Relaxed surfaces of Hg9Sc2Ge4F24 (P-1)

Miller indices refer to the conventional cell with roughly a = 5.1 Å, b = 5.1 Å, c = 26.3 Å, alpha = 93.3°, beta = 88.5°, gamma = 119.6°. A slab's termination, or an adsorbate's site, needn't be the most stable one. Unless it was free, the lattice is the bulk crystal's, which may come from another functional.

A (001) slab (24 F, 4 Ge, 9 Hg and 2 Sc atoms), relaxed in r2SCAN+D4:
39
Lattice="5.1291 0 0 -2.564 4.4494 0 0 0 38.5596" pbc="T T F"
Hg 0.78 4.41 6.286
Hg 3.344 2.928 7.946
Hg 0.78 1.443 8.031
F 3.953 1.335 10.283
F 1.649 3.196 10.284
F -0.723 4.265 10.284
Ge 0.772 4.415 11.169
F 4.771 0.188 12.369
F 2.427 1.101 12.368
F 0.245 3.062 12.369
Sc 0.771 1.451 13.478
F -0.884 1.802 14.594
F 1.9 2.71 14.593
F -1.27 4.29 14.59
Ge 3.336 2.937 15.786
F 2.726 1.573 16.688
F -0.304 3.094 16.68
F 2.458 4.151 16.681
Hg 1.595 0.017 19.28
Hg 4.178 1.492 19.287
Hg 1.577 2.992 19.273
F 3.297 0.333 21.879
F 0.929 1.39 21.88
F 3.029 2.911 21.871
Ge 2.419 1.547 22.774
F 1.895 0.193 23.97
F 3.855 1.774 23.966
F 1.509 2.682 23.966
Sc -0.145 3.033 25.082
F 0.381 1.422 26.191
F -1.802 3.383 26.192
F 0.984 4.296 26.19
Ge 4.983 0.069 27.391
F 1.348 0.219 28.276
F 4.106 1.288 28.276
F 1.802 3.149 28.277
Hg -0.154 3.041 30.529
Hg 2.411 1.556 30.614
Hg 4.975 0.074 32.273
